Relaxed point defects in Ba2Ta6Te2O21 (C2/m)

Each is one defect in a periodic cell, named by the atoms that it adds and removes. Nearby atoms may have rearranged, and its site needn't be the most stable one. Unless it was free, the lattice is the bulk crystal's, which may come from another functional.

One interstitial H atom (Ba6HO63Ta18Te6, charge +1), loosely relaxed in r2SCAN:
94
Lattice="-1.1238 0 9.5474 8.3755 -8.5406 -0.0089 8.3755 8.5406 -0.0089" pbc="T T T"
O 8.542 -8.316 0.353
O 10.686 -4.33 0.452
O 2.459 -1.432 0.46
O 2.551 1.374 0.465
O 10.683 4.272 0.502
O 10.625 -1.478 0.595
O 10.648 1.417 0.553
Ta 6.618 -2.862 0.756
Ta 14.828 -0.034 0.754
Ta 6.627 2.845 0.764
H 8.816 -7.656 1.022
O 12.996 -0.053 1.198
O 4.713 -2.978 1.494
O 4.724 3.006 1.512
Ta 2.776 2.822 1.639
Ta 2.753 -2.843 1.658
Ta 11.05 -0.015 1.681
O 7.142 -4.258 2.009
O 7.175 4.193 2.048
O 6.863 -7.204 2.143
O 7.018 -1.503 2.123
O 6.978 1.435 2.098
O 6.903 7.148 2.114
Te 12.673 -2.902 2.311
Te 12.697 2.877 2.31
Te 4.394 -0.008 2.35
O 9.392 -5.961 2.533
O 9.432 5.836 2.644
O 9.429 0.002 2.751
O 11.495 -4.169 3.097
O 3.327 -1.369 3.119
O 11.77 -1.441 3.133
O 3.36 1.373 3.13
O 11.779 1.416 3.11
O 11.553 4.155 3.116
Ta 7.627 -5.727 3.167
Ta 7.612 -0.015 3.232
Ta 7.641 5.692 3.181
O 5.544 -5.562 3.745
O 5.534 5.516 3.73
O 5.552 -0.027 3.831
Ba 5.547 -2.882 4.535
Ba 13.904 -0.013 4.513
Ba 5.548 2.854 4.553
O 7.878 -4.455 4.7
O 7.874 4.432 4.738
O 7.771 -6.963 4.773
O 7.796 -1.267 4.804
O 7.793 1.253 4.787
O 7.761 6.943 4.774
Ba 1.691 0.005 4.916
Ba 10.082 -2.813 5.019
Ba 10.086 2.807 5.014
O 10.078 -5.825 5.715
O 10.104 -0.009 5.728
O 10.049 5.918 5.829
Ta 7.985 -5.685 6.307
Ta 7.964 5.671 6.323
O 3.817 -4.262 6.373
O 4.09 -1.543 6.447
O 12.353 -1.369 6.397
Ta 8.017 0.001 6.354
O 12.342 1.372 6.385
O 4.008 1.504 6.432
O 3.836 4.255 6.412
O 6.194 -5.573 6.828
O 6.162 5.532 6.788
O 6.244 0.031 6.989
Te 2.927 -2.821 7.226
Te 11.298 -0.002 7.182
Te 2.871 2.822 7.188
O 8.74 -4.204 7.35
O 8.671 -1.462 7.436
O 8.684 1.479 7.403
O 8.698 4.22 7.395
O 8.535 -7.149 7.479
O 8.344 7.175 7.557
Ta 12.886 -2.862 7.87
O 2.498 -0.082 7.928
Ta 4.534 0.002 7.884
Ta 12.873 2.849 7.861
O 10.966 2.764 8.218
O 10.997 -2.723 8.259
Ta 0.733 -0.03 8.694
Ta 9.016 -2.858 8.773
Ta 9.022 2.845 8.773
O 13.539 -1.409 8.928
O 4.852 -4.213 8.97
O 13.393 1.425 8.976
O 4.887 4.251 9.02
O 4.805 -1.388 9.11
O 4.744 1.424 9.085
O 7.215 -2.84 9.433
O 7.213 2.782 9.443

One interstitial H atom (Ba6HO63Ta18Te6, charge -1), loosely relaxed in r2SCAN:
94
Lattice="-1.1238 0 9.5474 8.3755 -8.5406 -0.0089 8.3755 8.5406 -0.0089" pbc="T T T"
O 8.376 -8.508 0.007
O 8.368 -2.76 0.04
O 10.717 -4.287 0.529
O 2.386 -1.42 0.503
O 2.426 1.417 0.476
O 10.876 1.453 0.458
O 10.598 4.271 0.53
O 10.709 -1.425 0.571
Ta 6.599 -2.883 0.743
Ta 14.955 -0.024 0.751
Ta 6.645 2.746 0.813
O 4.654 -3.104 1.335
O 13.088 -0.071 1.431
O 4.73 2.919 1.491
Ta 2.755 -2.847 1.656
Ta 11.108 0.046 1.681
Ta 2.789 2.806 1.677
O 6.979 1.324 2.032
O 6.978 -7.157 2.097
O 7.117 -4.198 2.083
O 6.604 -1.428 2.095
O 7.146 4.149 2.1
O 7.068 7.154 2.077
Te 12.645 -2.835 2.328
Te 12.736 2.878 2.312
Te 4.522 -0.015 2.354
O 9.458 0.414 2.629
O 9.462 -5.788 2.674
O 9.472 5.767 2.72
H 8.726 -1.697 2.912
O 11.616 -4.195 3.148
O 3.463 -1.425 3.094
O 3.356 1.323 3.114
O 11.609 4.164 3.125
Ta 7.663 -5.712 3.188
O 11.643 -1.452 3.165
Ta 7.74 -0.222 3.224
O 11.8 1.459 3.15
Ta 7.658 5.675 3.182
O 5.55 5.673 3.717
O 5.574 -5.602 3.756
O 5.606 0.06 3.882
Ba 5.525 -2.878 4.51
Ba 13.911 -0.003 4.493
Ba 5.577 2.802 4.508
O 7.816 -6.967 4.756
O 7.819 -4.451 4.761
O 7.864 1.168 4.761
O 7.817 4.417 4.76
O 7.796 6.941 4.759
O 7.694 -1.32 4.916
Ba 10.017 -2.847 4.987
Ba 1.74 -0.022 4.957
Ba 10.057 2.758 4.956
O 10.075 -0.097 5.72
O 10.062 -5.683 5.753
O 10.076 5.69 5.75
Ta 7.972 -5.694 6.336
Ta 7.971 5.685 6.328
O 3.983 -4.217 6.363
O 3.976 -1.495 6.371
O 12.355 -1.392 6.389
Ta 7.969 0.006 6.373
O 12.259 1.355 6.389
O 3.923 1.456 6.361
O 3.968 4.182 6.412
O 6.166 -5.76 6.816
O 6.178 5.66 6.851
O 6.199 0.09 6.969
Te 2.931 -2.869 7.177
Te 11.266 -0.065 7.171
Te 2.907 2.823 7.188
O 8.599 -7.162 7.433
O 8.719 1.482 7.397
O 8.573 4.215 7.434
O 8.555 7.163 7.438
O 8.538 -4.211 7.465
O 8.63 -1.446 7.499
Ta 12.858 2.826 7.85
Ta 12.884 -2.902 7.894
Ta 4.456 -0.013 7.88
O 2.514 -0.039 8.043
O 10.932 -2.863 8.146
O 10.947 2.986 8.118
Ta 9.019 -2.847 8.81
Ta 0.617 -0.004 8.774
Ta 9.016 2.859 8.773
O 4.987 -4.288 8.973
O 4.822 -1.463 9.007
O 13.291 -1.432 9.002
O 4.758 1.441 9.023
O 13.219 1.397 9.007
O 4.93 4.245 9.05
O 7.245 2.706 9.494

One interstitial H atom (Ba6HO63Ta18Te6, atomic moments summing to 0.5 μB), loosely relaxed in r2SCAN:
94
Lattice="-1.1238 0 9.5474 8.3755 -8.5406 -0.0089 8.3755 8.5406 -0.0089" pbc="T T T"
O 0.018 0.012 0.05
O 10.747 -4.24 0.527
O 2.422 -1.377 0.537
O 10.721 -1.408 0.49
O 2.397 1.446 0.472
O 10.747 1.463 0.542
O 10.683 4.301 0.483
Ta 6.602 -2.852 0.757
Ta 14.986 0.001 0.759
Ta 6.61 2.846 0.769
O 4.693 -2.905 1.446
O 13.066 -0.025 1.4
O 4.705 2.859 1.479
Ta 2.751 -2.843 1.666
Ta 11.132 0 1.656
Ta 2.756 2.844 1.666
O 6.965 -7.134 2.094
O 7.046 -4.203 2.1
O 6.993 -1.451 2.095
O 7.035 1.503 2.123
O 7.047 4.259 2.06
O 7.024 7.205 2.137
Te 12.695 -2.856 2.347
Te 12.703 2.853 2.344
H 9.156 -2.719 2.413
Te 4.342 -0.006 2.357
O 9.43 -5.724 2.65
O 9.434 0.001 2.664
O 9.443 5.754 2.679
O 11.671 -1.478 3.144
O 3.26 1.34 3.132
O 11.605 4.185 3.122
Ta 7.643 -5.687 3.197
O 11.656 -4.217 3.155
O 3.325 -1.386 3.16
Ta 7.648 0.002 3.204
O 11.7 1.461 3.151
Ta 7.646 5.707 3.2
O 5.538 -5.635 3.788
O 5.545 0.027 3.799
O 5.549 5.683 3.778
Ba 5.55 -2.844 4.519
Ba 13.908 0.005 4.502
Ba 5.546 2.853 4.518
O 7.8 -6.959 4.755
O 7.821 -4.437 4.773
O 7.82 -1.261 4.756
O 7.812 1.26 4.784
O 7.819 4.431 4.751
O 7.795 6.955 4.793
Ba 1.7 -0.014 5.024
Ba 10.08 2.837 5.037
Ba 10.097 -2.854 5.065
O 10.071 -5.748 5.753
O 10.083 -0.035 5.754
O 10.066 5.691 5.752
Ta 7.971 -5.706 6.334
Ta 7.977 -0.011 6.342
Ta 7.969 5.679 6.34
O 3.949 -4.212 6.401
O 3.953 -1.485 6.389
O 12.371 -1.345 6.405
O 12.306 1.381 6.386
O 3.994 1.498 6.4
O 3.921 4.22 6.394
O 6.174 -5.688 6.849
O 6.185 -0.013 6.883
O 6.172 5.65 6.859
Te 2.906 -2.843 7.192
Te 11.292 -0.003 7.192
Te 2.912 2.832 7.194
O 8.551 -7.204 7.423
O 8.579 -1.51 7.412
O 8.591 4.176 7.402
O 8.627 -4.258 7.452
O 8.642 1.433 7.451
O 8.59 7.119 7.481
Ta 12.866 -2.853 7.877
Ta 4.483 -0.001 7.881
Ta 12.863 2.842 7.87
O 10.923 -2.806 8.095
O 2.533 0.014 8.054
O 10.931 2.865 8.128
Ta 9.008 -2.851 8.774
Ta 0.632 -0.001 8.781
Ta 9.005 2.845 8.778
O 4.909 -4.28 9.035
O 4.831 -1.444 9.031
O 13.301 -1.447 9.039
O 13.26 1.39 8.991
O 4.842 4.234 9.018
O 4.853 1.411 9.058
O 7.238 -2.829 9.525
O 7.23 2.821 9.51

One O vacancy (Ba6O62Ta18Te6, charge +2), loosely relaxed in r2SCAN:
92
Lattice="-1.1238 0 9.5474 8.3755 -8.5406 -0.0089 8.3755 8.5406 -0.0089" pbc="T T T"
O 8.392 -2.733 0.01
O 8.393 2.737 0.007
O 2.481 -1.359 0.404
O 10.842 -1.446 0.448
O 2.481 1.352 0.406
O 10.832 1.432 0.443
O 10.704 -4.296 0.486
O 10.711 4.284 0.493
Ta 6.63 -2.865 0.774
Ta 14.815 -0.004 0.786
Ta 6.631 2.864 0.775
O 4.698 -2.919 1.397
O 4.697 2.906 1.395
O 13.05 -0.002 1.511
Ta 2.772 -2.814 1.625
Ta 11.07 -0.003 1.632
Ta 2.771 2.811 1.625
O 7.017 7.152 2.044
O 7.017 -7.166 2.051
O 7.109 -4.174 2.133
O 6.903 -1.459 2.135
O 6.913 1.446 2.121
O 7.107 4.161 2.149
Te 12.674 -2.858 2.305
Te 12.67 2.856 2.304
Te 4.411 0 2.369
O 9.445 -5.787 2.621
O 9.374 -0.008 2.566
O 9.446 5.784 2.621
O 11.641 -4.235 3.104
O 11.625 -1.496 3.108
O 3.335 -1.373 3.109
O 3.329 1.368 3.11
O 11.624 1.49 3.106
O 11.637 4.23 3.106
Ta 7.654 -5.722 3.178
Ta 7.606 -0.003 3.194
Ta 7.656 5.717 3.18
O 5.542 -5.686 3.727
O 5.543 5.685 3.731
O 5.532 0.005 3.883
Ba 5.56 -2.876 4.479
Ba 13.896 -0.002 4.504
Ba 5.565 2.874 4.48
O 7.847 1.263 4.747
O 7.832 6.968 4.749
O 7.836 -6.971 4.751
O 7.807 -4.468 4.778
O 7.847 -1.266 4.752
O 7.811 4.465 4.783
Ba 10.091 -2.867 4.989
Ba 1.705 -0.002 4.96
Ba 10.094 2.864 4.993
O 10.13 -0.007 5.689
O 10.103 -5.532 5.822
O 10.103 5.536 5.816
Ta 7.998 -5.712 6.321
Ta 8.145 0 6.28
Ta 8 5.71 6.323
O 12.318 -1.39 6.381
O 12.317 1.382 6.384
O 4.154 -4.021 6.496
O 4.164 3.998 6.512
O 3.588 -1.265 6.698
O 3.554 1.247 6.718
O 6.212 -5.825 6.879
O 6.293 0.007 6.859
O 6.213 5.818 6.881
Te 11.311 -0.005 7.176
Te 2.851 -2.925 7.33
Te 2.842 2.923 7.343
O 8.78 -7.19 7.411
O 8.699 -1.471 7.405
O 8.705 1.481 7.392
O 8.786 7.199 7.402
O 8.46 -4.227 7.479
O 8.469 4.237 7.488
Ta 4.732 0.002 7.828
Ta 12.894 -2.872 7.859
Ta 12.895 2.865 7.859
O 10.929 -3.066 7.978
O 10.933 3.058 7.987
Ta 9.002 -2.873 8.76
Ta 0.426 -0.002 8.828
Ta 9.006 2.87 8.76
O 4.854 -1.417 9.042
O 13.119 -1.402 9.012
O 4.857 1.433 9.028
O 13.128 1.404 9.02
O 4.981 -4.321 9.085
O 4.984 4.333 9.101
O 15.49 -0.006 9.427

One O vacancy (Ba6O62Ta18Te6), loosely relaxed in r2SCAN:
92
Lattice="-1.1238 0 9.5474 8.3755 -8.5406 -0.0089 8.3755 8.5406 -0.0089" pbc="T T T"
O 8.388 2.73 0.018
O 8.318 8.341 0.053
O 2.549 -1.383 0.378
O 10.819 1.441 0.436
O 10.634 -4.306 0.521
O 10.725 -1.432 0.518
O 2.382 1.353 0.521
O 10.749 4.277 0.5
Ta 14.797 -0.086 0.674
Ta 6.597 2.878 0.747
Ta 6.662 -2.86 0.759
O 4.667 2.955 1.332
O 4.72 -2.893 1.499
O 13.031 0.024 1.488
Ta 2.784 -2.798 1.623
Ta 11.071 0.02 1.637
Ta 2.753 2.828 1.671
O 6.912 7.11 2.049
O 7.015 -7.195 2.052
O 7.143 -4.209 2.086
O 6.985 -1.442 2.082
O 6.846 1.44 2.124
O 7.097 4.162 2.113
Te 12.656 -2.846 2.324
Te 12.651 2.891 2.309
Te 4.442 -0.007 2.37
O 9.384 0.106 2.594
O 9.416 5.808 2.581
O 9.468 -5.858 2.712
Ta 7.633 -5.77 3.144
O 11.621 -4.231 3.117
O 11.615 -1.486 3.134
O 3.279 -1.321 3.095
O 3.432 1.405 3.132
O 11.626 1.52 3.125
O 11.604 4.24 3.133
Ta 7.617 0.025 3.196
Ta 7.631 5.71 3.166
O 5.533 -5.633 3.722
O 5.526 5.655 3.741
O 5.555 -0.103 3.883
Ba 13.872 -0.007 4.443
Ba 5.625 -2.896 4.505
Ba 5.478 2.895 4.618
O 7.873 -4.471 4.739
O 7.914 -1.26 4.731
O 7.823 6.995 4.718
O 7.72 -6.977 4.763
O 7.828 1.271 4.757
O 7.791 4.496 4.795
Ba 1.667 0.018 4.866
Ba 10.087 2.876 5.036
Ba 10.21 -3.032 5.164
O 10.175 0.068 5.762
O 10.107 5.586 5.752
O 10.008 -6.008 5.968
Ta 7.962 -5.696 6.308
O 12.33 -1.373 6.327
Ta 8.211 -0.02 6.267
O 4.119 4.434 6.262
Ta 8.015 5.774 6.32
O 12.424 1.365 6.411
O 4.097 -3.971 6.498
O 4.125 1.422 6.467
O 3.596 -1.206 6.604
O 6.149 -5.569 6.825
O 6.382 -0.167 6.922
O 6.31 5.967 6.991
Te 11.414 -0.015 7.227
Te 2.821 -2.824 7.287
O 8.585 -4.205 7.403
O 8.732 -1.47 7.407
O 0.521 -1.282 7.363
O 8.608 1.529 7.385
O 8.521 4.296 7.492
O 8.269 -7.169 7.585
Te 2.689 2.166 7.573
Ta 12.843 -3.018 7.685
Ta 4.772 -0.035 7.787
Ta 12.884 2.902 7.858
O 10.916 2.972 7.961
O 10.935 -2.855 8.138
Ta 9.06 -2.88 8.749
Ta 8.992 2.876 8.747
Ta 0.442 0.019 8.835
O 13.099 -1.301 8.899
O 4.79 -1.491 8.989
O 13.241 1.464 9.026
O 5.032 4.272 9.002
O 4.881 -4.295 9.115
O 4.828 1.362 9.053
O 7.241 -2.768 9.474

One O vacancy (Ba6O62Ta18Te6, charge +1, atomic moments summing to 0.6 μB), loosely relaxed in r2SCAN:
92
Lattice="-1.1238 0 9.5474 8.3755 -8.5406 -0.0089 8.3755 8.5406 -0.0089" pbc="T T T"
O 16.673 -0.067 0.003
O 8.404 2.744 0.054
O 2.516 -1.392 0.381
O 10.845 1.444 0.438
O 10.622 -4.316 0.51
O 10.683 -1.429 0.527
O 2.456 1.34 0.454
O 10.779 4.272 0.483
Ta 14.8 -0.043 0.724
Ta 6.656 -2.871 0.767
Ta 6.61 2.862 0.78
O 4.675 2.97 1.323
O 4.724 -2.852 1.496
O 13.023 -0.037 1.462
Ta 2.784 -2.812 1.63
Ta 11.055 0.021 1.645
Ta 2.762 2.81 1.635
O 6.96 7.121 2.034
O 6.975 -7.197 2.077
O 7.136 -4.207 2.104
O 7.027 -1.459 2.085
O 6.831 1.437 2.141
O 7.09 4.151 2.146
Te 12.643 -2.848 2.318
Te 12.686 2.875 2.316
Te 4.423 -0.03 2.356
O 9.38 0.147 2.61
O 9.424 5.768 2.581
O 9.457 -5.878 2.661
O 11.616 -4.237 3.109
O 11.598 -1.487 3.132
O 3.248 -1.325 3.097
O 3.429 1.398 3.108
O 11.669 1.494 3.121
O 11.626 4.228 3.118
Ta 7.649 -5.76 3.163
Ta 7.61 0.004 3.205
Ta 7.641 5.712 3.163
O 5.546 -5.641 3.746
O 5.52 5.676 3.735
O 5.545 -0.128 3.864
Ba 5.619 -2.896 4.506
Ba 13.886 -0.023 4.476
Ba 5.521 2.898 4.539
O 7.861 -4.475 4.746
O 7.916 -1.268 4.732
O 7.835 6.977 4.723
O 7.768 -6.976 4.768
O 7.792 1.261 4.778
O 7.811 4.472 4.775
Ba 1.678 0.039 4.907
Ba 10.073 2.858 4.994
Ba 10.146 -2.959 5.091
O 10.14 0.086 5.734
O 10.093 -5.825 5.838
O 10.098 5.549 5.792
Ta 7.99 -5.699 6.321
O 12.269 -1.423 6.342
Ta 8.151 -0.015 6.291
Ta 7.992 5.73 6.311
O 12.423 1.34 6.411
O 4.133 1.457 6.405
O 4.144 -3.921 6.535
O 3.984 4.169 6.483
O 3.458 -1.145 6.726
O 6.19 -5.636 6.873
O 6.314 -0.207 6.883
O 6.215 5.845 6.853
Te 11.356 -0.014 7.195
Te 2.798 -2.86 7.334
Te 2.896 2.599 7.337
O 8.62 -4.216 7.402
O 8.753 -1.478 7.393
O 8.596 1.489 7.422
O 8.796 7.201 7.39
O 8.516 -7.195 7.479
O 8.468 4.258 7.495
Ta 12.863 -2.941 7.807
Ta 4.732 -0.017 7.819
Ta 12.878 2.895 7.859
O 10.91 2.997 7.912
O 10.955 -2.879 8.211
Ta 9.042 -2.872 8.762
Ta 0.444 0.001 8.837
Ta 8.989 2.873 8.76
O 13.176 -1.34 8.914
O 4.821 -1.449 9.02
O 4.866 1.418 9.025
O 13.185 1.458 9.039
O 4.866 -4.311 9.133
O 5.049 4.326 9.063
O 7.226 -2.792 9.452
